Relaxed surfaces of NbMn2Ni9 (P4/mmm)

Miller indices refer to the conventional cell with roughly a = 3.6 Å, c = 10.8 Å. A slab's termination, or an adsorbate's site, needn't be the most stable one. Unless it was free, the lattice is the bulk crystal's, which may come from another functional.

A (113) slab (10 Mn, 5 Nb and 45 Ni atoms, net moment 57.5 μB), relaxed in r2SCAN:
60
Lattice="5.0614 0 0 2.5307 13.1882 0 0 0 23.1165" pbc="T T F"
Mn 0 0.002 7.36
Mn 2.531 4.409 7.401
Ni 3.838 6.625 7.426
Ni 6.285 6.625 7.426
Nb 2.531 8.844 7.435
Ni 5.061 8.859 7.396
Ni 2.531 0.048 7.523
Ni 1.276 2.207 7.508
Ni 3.786 2.207 7.508
Ni 5.061 4.407 7.46
Ni 3.844 11.035 7.531
Ni 6.279 11.035 7.531
Nb 5.061 7.383 9.431
Ni 1.253 0.747 9.489
Ni 3.808 0.747 9.489
Ni 2.531 2.917 9.484
Mn 5.061 2.956 9.491
Ni 1.273 5.134 9.478
Ni 3.788 5.134 9.478
Ni 2.531 7.358 9.454
Ni 3.78 9.564 9.518
Ni 6.343 9.564 9.518
Ni 2.531 11.79 9.478
Mn 5.061 11.754 9.554
Mn 2.531 1.483 11.548
Ni 5.061 1.478 11.52
Ni 1.266 3.684 11.545
Ni 3.796 3.684 11.545
Nb 2.531 5.904 11.558
Ni 5.061 5.904 11.558
Ni 3.796 8.124 11.572
Ni 6.327 8.124 11.572
Mn 2.531 10.325 11.568
Ni 5.061 10.33 11.596
Ni 3.796 12.498 11.558
Ni 6.327 12.498 11.558
Ni 2.531 0.018 13.638
Mn 5.061 0.053 13.563
Ni 1.281 2.244 13.598
Ni 3.78 2.244 13.598
Ni 3.788 6.674 13.638
Ni 6.334 6.674 13.638
Ni 2.531 8.891 13.632
Mn 5.061 8.852 13.626
Ni 3.808 11.061 13.628
Ni 6.315 11.061 13.628
Nb 5.061 4.425 13.685
Ni 2.531 4.45 13.663
Ni 1.218 0.772 15.585
Ni 3.844 0.772 15.585
Ni 3.786 9.601 15.608
Ni 6.337 9.601 15.608
Ni 2.531 11.759 15.594
Ni 5.061 2.949 15.721
Nb 2.531 2.964 15.682
Ni 1.223 5.183 15.691
Ni 3.838 5.183 15.691
Mn 2.531 7.399 15.715
Ni 5.061 7.401 15.656
Mn 5.061 11.805 15.757

A (001) slab (2 Mn, 1 Nb and 9 Ni atoms, net moment 10.9 μB), relaxed in r2SCAN with the first 4 atoms held:
12
Lattice="3.579 0 0 0 3.579 0 0 0 23.7823" pbc="T T F"
Mn 0 0 10.945
Ni 1.789 1.789 10.914
Ni 1.789 0 12.727
Ni 0 1.789 12.727
Mn 0 0 7.348
Ni 1.789 1.789 7.54
Ni 1.789 0 9.165
Ni 0 1.789 9.165
Ni 0 0 14.598
Nb 1.789 1.789 14.568
Ni 1.789 0 16.314
Ni 0 1.789 16.314

A (100) slab (6 Mn, 3 Nb and 27 Ni atoms, net moment 34.2 μB), relaxed in r2SCAN with the first 12 atoms held:
36
Lattice="3.579 0 0 0 10.7837 0 0 0 23.7274" pbc="T T F"
Nb 1.789 0 10.969
Ni 0 1.833 10.969
Ni 1.789 3.646 10.969
Ni 0 5.392 10.969
Ni 1.789 7.138 10.969
Ni 0 8.951 10.969
Ni 0 0 12.758
Ni 1.789 1.833 12.758
Mn 0 3.614 12.758
Ni 1.789 5.392 12.758
Mn 0 7.17 12.758
Ni 1.789 8.951 12.758
Nb 1.789 0 7.348
Ni 1.789 3.629 7.435
Ni 1.789 7.155 7.435
Ni 0 1.816 7.497
Ni 0 5.392 7.481
Ni 0 8.967 7.497
Ni 0 0 9.113
Ni 1.789 1.792 9.171
Mn 0 3.614 9.201
Ni 1.789 5.392 9.163
Mn 0 7.169 9.201
Ni 1.789 8.992 9.171
Ni 0 1.859 14.546
Ni 0 5.392 14.54
Ni 0 8.925 14.546
Nb 1.789 0 14.598
Ni 1.789 3.606 14.56
Ni 1.789 7.178 14.56
Ni 1.789 1.79 16.237
Ni 1.789 5.392 16.15
Ni 1.789 8.994 16.237
Ni 0 0 16.329
Mn 0 3.612 16.374
Mn 0 7.171 16.374

A (114) slab (12 Mn, 6 Nb and 54 Ni atoms, net moment 68.7 μB), relaxed in r2SCAN with the first 28 atoms held:
72
Lattice="5.0614 0 0 0 14.7906 0 0 0 25.5541" pbc="T T F"
Ni 1.265 11.797 10.784
Ni 3.796 11.797 10.784
Mn 0 13.961 11.08
Ni 2.531 13.985 11.102
Ni 1.265 1.333 11.374
Ni 3.796 1.333 11.374
Ni 0 3.472 11.647
Mn 2.531 3.495 11.669
Ni 1.265 5.66 11.965
Ni 3.796 5.66 11.965
Ni 0 7.862 12.297
Nb 2.531 7.862 12.297
Ni 1.265 10.065 12.629
Ni 3.796 10.065 12.629
Mn 2.531 12.229 12.925
Ni 0 12.253 12.947
Ni 1.265 14.392 13.22
Ni 3.796 14.392 13.22
Ni 2.531 1.74 13.492
Mn 0 1.763 13.514
Ni 1.265 3.928 13.81
Ni 3.796 3.928 13.81
Nb 0 6.13 14.142
Ni 2.531 6.13 14.142
Ni 1.265 8.333 14.474
Ni 3.796 8.333 14.474
Mn 0 10.497 14.771
Ni 2.531 10.521 14.792
Mn 0 2.602 7.427
Ni 2.531 2.832 7.531
Ni 1.248 4.817 7.777
Ni 3.813 4.817 7.777
Ni 0 6.978 8.03
Mn 2.531 6.985 7.97
Ni 1.223 9.169 8.311
Ni 3.838 9.169 8.311
Ni 0 11.376 8.587
Nb 2.531 11.353 8.626
Ni 1.225 13.513 9.008
Ni 3.837 13.513 9.008
Mn 2.531 0.873 9.162
Ni 0 0.875 9.253
Ni 1.254 3.042 9.547
Ni 3.808 3.042 9.547
Ni 2.531 5.212 9.829
Mn 0 5.239 9.85
Ni 1.273 7.403 10.129
Ni 3.788 7.403 10.129
Nb 0 9.64 10.402
Ni 2.531 9.614 10.426
Ni 1.254 12.672 15.068
Ni 3.808 12.672 15.068
Mn 2.531 0.043 15.304
Ni 0 0.007 15.378
Ni 1.254 2.203 15.634
Ni 3.807 2.203 15.634
Ni 0 4.399 15.993
Nb 2.531 4.36 16.036
Ni 1.225 6.589 16.316
Ni 3.837 6.589 16.316
Ni 0 8.781 16.568
Mn 2.531 8.752 16.645
Ni 1.276 10.956 16.838
Ni 3.786 10.956 16.838
Ni 2.531 13.085 17.117
Mn 0 13.108 17.284
Ni 1.316 0.465 17.403
Ni 3.745 0.465 17.403
Nb 0 2.619 17.775
Ni 2.531 2.589 17.858
Ni 1.27 4.742 18.078
Ni 3.791 4.742 18.078

A (112) slab (10 Mn, 5 Nb and 45 Ni atoms, net moment 56.8 μB), relaxed in r2SCAN with the first 24 atoms held:
60
Lattice="5.0614 0 0 0 11.9125 0 0 0 25.8445" pbc="T T F"
Nb 0 8.687 10.826
Ni 2.531 8.687 10.826
Ni 1.265 6.49 11.193
Ni 3.796 6.49 11.193
Mn 0 4.34 11.582
Ni 2.531 4.311 11.568
Ni 1.265 2.193 11.972
Ni 3.796 2.193 11.972
Mn 2.531 0.046 12.362
Ni 0 0.075 12.376
Ni 1.265 9.808 12.751
Ni 3.796 9.808 12.751
Ni 0 7.611 13.117
Nb 2.531 7.611 13.117
Ni 1.265 5.415 13.484
Ni 3.796 5.415 13.484
Ni 0 3.236 13.859
Mn 2.531 3.264 13.873
Ni 1.265 1.118 14.263
Ni 3.796 1.118 14.263
Mn 0 10.883 14.653
Ni 2.531 10.912 14.666
Ni 1.265 8.733 15.041
Ni 3.796 8.733 15.041
Ni 1.248 4.245 7.546
Ni 3.814 4.245 7.546
Mn 2.531 2.102 7.734
Ni 0 2.179 7.887
Ni 1.215 0.033 8.272
Ni 3.846 0.033 8.272
Ni 0 9.792 8.541
Nb 2.531 9.768 8.546
Ni 1.22 7.611 8.936
Ni 3.841 7.611 8.936
Ni 0 5.421 9.238
Mn 2.531 5.456 9.301
Ni 1.277 3.262 9.702
Ni 3.784 3.262 9.702
Mn 0 1.11 10.134
Ni 2.531 1.129 10.063
Ni 1.279 10.856 10.476
Ni 3.782 10.856 10.476
Ni 2.531 6.549 15.44
Nb 0 6.52 15.466
Ni 1.284 4.364 15.754
Ni 3.778 4.364 15.754
Mn 0 2.202 16.094
Ni 2.531 2.175 16.167
Ni 1.261 0.027 16.547
Ni 3.8 0.027 16.547
Ni 0 9.826 16.931
Mn 2.531 9.825 16.983
Ni 1.221 7.619 17.306
Ni 3.84 7.619 17.306
Ni 0 5.418 17.722
Nb 2.531 5.437 17.693
Ni 1.23 3.262 17.967
Ni 3.832 3.262 17.967
Ni 0 1.166 18.262
Mn 2.531 1.121 18.424

A (114) slab (12 Mn, 6 Nb and 54 Ni atoms, net moment 68.6 μB), relaxed in r2SCAN with the first 28 atoms held:
72
Lattice="5.0614 0 0 0 14.7906 0 0 0 25.5785" pbc="T T F"
Mn 2.531 12.229 10.786
Ni 0 12.253 10.808
Ni 1.265 14.392 11.08
Ni 3.796 14.392 11.08
Ni 2.531 1.74 11.353
Mn 0 1.763 11.374
Ni 1.265 3.928 11.671
Ni 3.796 3.928 11.671
Nb 0 6.13 12.003
Ni 2.531 6.13 12.003
Ni 1.265 8.333 12.335
Ni 3.796 8.333 12.335
Mn 0 10.497 12.631
Ni 2.531 10.521 12.653
Ni 1.265 12.66 12.925
Ni 3.796 12.66 12.925
Ni 0 0.008 13.198
Mn 2.531 0.031 13.22
Ni 1.265 2.196 13.516
Ni 3.796 2.196 13.516
Ni 0 4.398 13.848
Nb 2.531 4.398 13.848
Ni 1.265 6.6 14.18
Ni 3.796 6.6 14.18
Ni 0 8.789 14.498
Mn 2.531 8.765 14.476
Ni 1.265 10.928 14.771
Ni 3.796 10.928 14.771
Ni 1.245 3.073 7.546
Ni 3.817 3.073 7.546
Ni 2.531 5.209 7.742
Mn 0 5.252 7.689
Ni 1.313 7.424 8.015
Ni 3.748 7.424 8.015
Nb 0 9.618 8.33
Ni 2.531 9.645 8.3
Ni 1.305 11.78 8.726
Ni 3.756 11.78 8.726
Mn 0 13.939 8.885
Ni 2.531 13.976 9.013
Ni 1.278 1.311 9.241
Ni 3.783 1.311 9.241
Ni 0 3.454 9.544
Mn 2.531 3.504 9.573
Ni 1.261 5.67 9.841
Ni 3.8 5.67 9.841
Ni 0 7.874 10.125
Nb 2.531 7.905 10.112
Ni 1.249 10.051 10.495
Ni 3.812 10.051 10.495
Mn 0 13.103 15.01
Ni 2.531 13.061 15.079
Ni 1.279 0.482 15.347
Ni 3.783 0.482 15.347
Nb 0 2.634 15.746
Ni 2.531 2.654 15.718
Ni 1.273 4.879 15.987
Ni 3.788 4.879 15.987
Ni 2.531 7.098 16.332
Mn 0 7.034 16.416
Ni 1.263 9.229 16.554
Ni 3.798 9.229 16.554
Ni 0 11.359 16.82
Mn 2.531 11.376 16.98
Ni 1.217 13.528 17.111
Ni 3.844 13.528 17.111
Ni 0 0.867 17.544
Nb 2.531 0.866 17.513
Ni 1.249 3.033 17.842
Ni 3.812 3.033 17.842
Ni 0 5.068 18.028
Mn 2.531 5.304 18.097

A (103) slab (10 Mn, 5 Nb and 45 Ni atoms, net moment 58 μB), relaxed in r2SCAN with the first 24 atoms held:
60
Lattice="3.579 0 0 0 15.2174 0 0 0 26.2542" pbc="T T F"
Ni 1.789 1.293 11.194
Nb 1.789 3.854 11.219
Ni 1.789 6.415 11.244
Ni 1.789 11.463 11.219
Ni 1.789 13.962 11.183
Ni 1.789 8.963 11.256
Ni 0 0.03 12.462
Ni 0 2.591 12.487
Ni 0 5.153 12.512
Mn 0 7.678 12.501
Ni 0 10.2 12.487
Mn 0 12.723 12.474
Ni 1.789 11.437 13.719
Ni 1.789 13.985 13.731
Nb 1.789 1.329 13.756
Ni 1.789 3.89 13.78
Ni 1.789 6.438 13.792
Ni 1.789 8.938 13.756
Ni 0 0.066 15.024
Ni 0 2.628 15.049
Mn 0 5.153 15.037
Ni 0 7.675 15.024
Mn 0 10.197 15.01
Ni 0 12.722 14.999
Mn 0 2.552 7.408
Mn 0 12.697 7.443
Ni 0 5.136 7.477
Ni 0 7.725 7.518
Ni 0 0.005 7.564
Ni 0 10.141 7.612
Ni 1.789 1.272 8.615
Nb 1.789 6.389 8.635
Ni 1.789 3.798 8.664
Ni 1.789 8.98 8.699
Ni 1.789 11.459 8.684
Ni 1.789 13.971 8.662
Ni 0 2.551 9.933
Ni 0 12.722 9.948
Mn 0 0.025 9.963
Ni 0 5.123 9.962
Ni 0 7.687 9.992
Mn 0 10.212 10.008
Ni 1.789 1.352 16.302
Ni 1.789 3.92 16.311
Ni 1.789 6.417 16.28
Ni 1.789 8.923 16.253
Ni 1.789 11.468 16.317
Nb 1.789 14.024 16.308
Mn 0 7.681 17.528
Ni 0 0.087 17.616
Mn 0 2.618 17.576
Ni 0 5.158 17.586
Ni 0 10.222 17.595
Ni 0 12.748 17.704
Ni 1.789 1.397 18.74
Ni 1.789 3.923 18.695
Ni 1.789 6.392 18.682
Ni 1.789 8.909 18.68
Nb 1.789 11.446 18.732
Ni 1.789 14.055 18.734

A (111) slab (10 Mn, 5 Nb and 45 Ni atoms, net moment 57.4 μB), relaxed in r2SCAN:
60
Lattice="5.0614 0 0 2.5307 11.0767 0 0 0 26.3011" pbc="T T F"
Mn 2.531 6.442 7.448
Ni 1.273 0.899 7.56
Ni 3.789 0.899 7.56
Ni 5.061 6.346 7.564
Ni 2.531 9.95 8.182
Nb 5.061 9.907 8.213
Ni 1.28 4.39 8.299
Ni 3.782 4.39 8.299
Ni 2.531 2.411 9
Ni 3.815 7.875 9.013
Ni 6.308 7.875 9.013
Mn 5.061 2.371 9.093
Ni 1.283 0.328 9.886
Ni 3.778 0.328 9.886
Ni 2.531 5.802 9.884
Mn 5.061 5.819 9.907
Nb 2.531 9.34 10.629
Ni 1.269 3.795 10.714
Ni 3.792 3.795 10.714
Ni 5.061 9.34 10.657
Mn 2.531 1.782 11.506
Ni 5.061 1.804 11.531
Ni 3.791 7.281 11.511
Ni 6.332 7.281 11.511
Ni 5.061 5.221 12.341
Mn 2.531 5.253 12.336
Ni 3.792 10.826 12.327
Ni 6.331 10.826 12.327
Ni 1.265 3.226 13.151
Ni 3.796 3.226 13.151
Ni 2.531 8.764 13.151
Nb 5.061 8.764 13.151
Ni 2.531 1.23 13.96
Mn 5.061 1.198 13.965
Ni 3.792 6.702 13.974
Ni 6.331 6.702 13.974
Ni 2.531 4.647 14.77
Mn 5.061 4.669 14.795
Ni 3.791 10.247 14.79
Ni 6.332 10.247 14.79
Ni 1.262 2.656 15.587
Ni 3.8 2.656 15.587
Ni 5.061 8.187 15.645
Nb 2.531 8.188 15.672
Mn 2.531 0.632 16.394
Ni 5.061 0.649 16.417
Ni 3.814 6.123 16.415
Ni 6.309 6.123 16.415
Mn 2.531 4.08 17.208
Ni 5.061 4.04 17.301
Ni 3.815 9.653 17.288
Ni 6.308 9.653 17.288
Ni 1.251 2.061 18.002
Ni 3.81 2.061 18.002
Ni 2.531 7.578 18.12
Nb 5.061 7.621 18.088
Ni 2.531 0.105 18.737
Ni 3.804 5.553 18.741
Ni 6.319 5.553 18.741
Mn 5.061 0.009 18.853

A (101) slab (8 Mn, 4 Nb and 36 Ni atoms, net moment 45.6 μB), relaxed in r2SCAN with the first 18 atoms held:
48
Lattice="3.579 0 0 0 11.3621 0 0 0 28.3945" pbc="T T F"
Ni 1.789 5.083 11.914
Ni 1.789 10.847 11.941
Mn 0 1.175 12.502
Ni 0 6.804 12.485
Ni 1.789 2.863 13.062
Nb 1.789 8.544 13.062
Mn 0 4.55 13.622
Ni 0 10.283 13.64
Ni 1.789 0.642 14.211
Ni 1.789 6.241 14.184
Ni 0 2.299 14.761
Ni 0 7.98 14.761
Ni 1.789 3.956 15.311
Ni 1.789 9.719 15.338
Mn 0 0.048 15.899
Ni 0 5.677 15.882
Ni 1.789 1.735 16.459
Nb 1.789 7.416 16.459
Ni 1.789 8.413 7.555
Ni 0 10.2 7.993
Ni 0 4.715 8.11
Ni 1.789 0.517 8.637
Ni 1.789 6.219 8.574
Mn 0 2.32 9.036
Ni 0 7.868 9.058
Ni 1.789 4.005 9.647
Nb 1.789 9.671 9.623
Ni 0 0.084 10.256
Mn 0 5.689 10.284
Ni 1.789 1.779 10.771
Ni 1.789 7.382 10.797
Ni 0 3.414 11.347
Ni 0 9.111 11.367
Mn 0 3.416 17.003
Ni 0 9.142 17.035
Ni 1.789 5.136 17.598
Ni 1.789 10.873 17.582
Ni 0 1.186 18.16
Ni 0 6.801 18.2
Ni 1.789 8.523 18.698
Ni 1.789 2.905 18.769
Ni 0 4.583 19.207
Mn 0 10.304 19.282
Ni 1.789 0.59 19.798
Nb 1.789 6.236 19.901
Ni 0 8.019 20.287
Mn 0 2.339 20.373
Ni 1.789 9.65 20.842

A (201) slab (12 Mn, 6 Nb and 54 Ni atoms, net moment 69.1 μB), relaxed in r2SCAN with the first 26 atoms held:
72
Lattice="3.579 0 0 0 21.8624 0 0 0 25.372" pbc="T T F"
Ni 0 4.44 10.921
Ni 1.789 15.371 10.921
Ni 1.789 6.163 11.206
Mn 0 17.125 11.212
Ni 0 7.951 11.503
Ni 1.789 18.883 11.503
Nb 1.789 9.759 11.803
Ni 0 20.691 11.803
Ni 1.789 0.636 12.103
Ni 0 11.567 12.103
Mn 0 2.394 12.395
Ni 1.789 13.356 12.4
Ni 1.789 4.147 12.686
Ni 0 15.079 12.686
Mn 0 5.901 12.977
Ni 1.789 16.801 12.972
Ni 1.789 7.658 13.269
Ni 0 18.59 13.269
Ni 0 9.466 13.569
Nb 1.789 20.398 13.569
Ni 0 0.343 13.869
Ni 1.789 11.274 13.869
Ni 1.789 2.132 14.166
Mn 0 13.032 14.16
Ni 0 3.854 14.451
Ni 1.789 14.786 14.451
Ni 0 5.219 7.517
Ni 1.789 6.851 7.778
Mn 0 17.689 7.751
Ni 0 8.56 8.1
Ni 1.789 19.46 8.101
Nb 1.789 10.364 8.224
Ni 0 21.26 8.292
Ni 1.789 1.158 8.669
Ni 0 12.133 8.665
Mn 0 3.011 8.793
Ni 1.789 13.922 8.909
Ni 1.789 4.779 9.12
Ni 0 15.607 9.219
Ni 1.789 17.338 9.395
Mn 0 6.515 9.507
Ni 1.789 8.319 9.76
Ni 0 19.144 9.752
Ni 0 10.09 9.977
Nb 1.789 20.997 10.004
Ni 0 0.979 10.333
Ni 1.789 11.834 10.316
Ni 1.789 2.735 10.583
Mn 0 13.602 10.664
Mn 0 16.538 14.714
Ni 1.789 5.566 14.784
Ni 0 7.329 15.029
Ni 1.789 18.329 15.034
Nb 1.789 9.168 15.377
Ni 0 20.059 15.382
Ni 0 11.012 15.631
Ni 1.789 21.84 15.61
Mn 0 1.811 15.928
Ni 1.789 12.776 15.952
Ni 1.789 3.496 16.179
Ni 0 14.55 16.214
Mn 0 5.299 16.545
Ni 1.789 16.288 16.497
Ni 1.789 7.126 16.703
Ni 0 18.014 16.693
Ni 0 8.885 17.081
Nb 1.789 19.774 17.14
Ni 1.789 10.678 17.288
Ni 0 21.573 17.263
Ni 1.789 1.396 17.574
Mn 0 12.457 17.689
Ni 1.789 14.322 17.767
